Relaxed structures: In0.625Ga0.375As/In0.4375Al0.5625As0.125P0.875 on In0.375Al0.625As(001)

Each layer is strained to the substrate's lattice, and an alloy is one quasirandom cell.

Bulk In0.4375Al0.5625As0.125P0.875, strained in its (001) plane (9 Al, 2 As, 7 In and 14 P atoms), relaxed in r2SCAN+rVV10:
32
Lattice="8.235 0 0 0 8.235 0 0 0 10.9824" pbc="T T T"
Al 4.189 4.196 0.632
Al 8.152 4.157 0.585
In 8.195 8.198 0.632
In 4.151 8.152 0.67
As 2.055 4.128 1.863
P 6.17 4.247 1.986
P 2.048 8.232 2.071
P 6.184 8.128 2.187
In 2.082 2.082 3.497
In 6.156 2.117 3.465
Al 6.167 6.137 3.472
In 2.074 6.157 3.507
P 8.119 6.063 4.822
P 8.23 2.162 4.936
P 4.239 6.167 4.911
P 4.128 2.059 5.025
Al 4.151 4.145 6.227
Al 8.205 4.153 6.217
In 8.198 8.191 6.233
Al 4.158 8.2 6.251
P 2.056 4.237 7.427
P 6.183 4.123 7.539
P 2.154 8.12 7.566
P 6.084 8.226 7.674
In 2.035 2.108 8.863
Al 6.201 2.096 8.856
Al 2.072 6.127 8.879
Al 6.164 6.134 8.88
P 8.227 6.085 10.14
P 4.125 6.069 10.162
P 8.116 2.149 10.257
As 4.234 2.153 10.287

A superlattice of the two layers (12 Al, 27 As, 7 Ga, 29 In and 21 P atoms), relaxed in r2SCAN:
96
Lattice="8.235 0 0 0 8.235 0 0 0 34.5672" pbc="T T T"
Ga 4.13 4.134 0.748
In 8.227 4.133 0.821
In 4.138 8.213 0.771
In 8.213 8.219 0.782
As 2.186 4.14 2.234
As 6.051 4.116 2.24
As 2.061 8.22 2.337
As 6.172 0 2.364
In 2.107 2.096 3.859
In 6.133 2.1 3.861
In 2.105 6.144 3.896
In 6.133 6.134 3.861
As 8.225 2.169 5.385
As 8.215 6.068 5.398
As 4.133 2.057 5.51
As 4.143 6.179 5.521
In 8.191 0.004 6.848
Ga 8.191 4.116 6.846
Ga 4.16 0.002 6.869
Ga 4.146 4.116 6.858
As 2.05 4.118 8.126
As 2.162 0 8.228
As 6.167 4.115 8.298
As 6.07 0 8.401
In 2.096 2.093 9.734
Ga 6.133 2.089 9.734
In 2.094 6.141 9.736
Ga 6.133 6.144 9.737
As 8.136 2.047 11.119
As 8.136 6.187 11.128
As 4.213 2.16 11.254
As 4.211 6.077 11.26
In 4.146 0.004 12.736
In 8.2 0.004 12.719
Ga 4.167 4.115 12.716
In 8.207 4.112 12.679
As 2.155 4.103 14.114
As 6.097 4.114 14.19
As 2.05 0.015 14.28
As 6.181 0.004 14.33
In 2.076 2.12 15.819
In 6.166 2.105 15.824
In 2.075 6.118 15.767
In 6.166 6.131 15.813
As 4.133 2.145 17.419
As 8.226 2.171 17.398
As 0.01 6.066 17.357
As 4.111 6.088 17.376
Al 4.179 4.138 18.81
Al 8.174 4.138 18.835
In 8.221 8.218 18.835
In 4.132 8.217 18.871
As 2.076 4.116 20.08
P 6.158 4.216 20.164
P 2.052 0.004 20.29
P 6.185 8.143 20.354
Al 6.159 6.136 21.621
In 2.087 2.083 21.706
In 6.159 2.108 21.656
In 2.09 6.155 21.695
P 8.114 6.059 22.963
P 8.228 2.159 23.114
P 4.253 6.168 23.076
P 4.136 2.058 23.207
Al 4.157 4.148 24.381
Al 8.201 4.158 24.364
Al 4.162 8.197 24.404
In 8.196 8.18 24.376
P 2.054 4.241 25.555
P 6.187 4.126 25.674
P 2.154 8.119 25.696
P 6.086 8.225 25.809
In 2.037 2.109 26.98
Al 6.204 2.095 26.97
Al 2.072 6.128 26.993
Al 6.166 6.136 26.995
P 8.227 6.094 28.234
P 4.126 6.062 28.254
P 8.114 2.141 28.359
As 4.238 2.16 28.389
Al 8.148 4.161 29.632
Al 4.195 4.202 29.708
In 4.15 8.148 29.718
In 8.188 8.193 29.716
As 2.038 4.135 30.894
P 6.191 4.258 31.037
P 2.06 8.228 31.116
P 6.161 8.117 31.249
In 2.076 2.093 32.507
In 6.162 2.124 32.484
Al 6.173 6.13 32.535
In 2.059 6.151 32.537
P 8.232 2.074 33.931
P 4.216 6.067 33.919
P 8.13 6.157 33.873
P 4.123 2.164 33.997
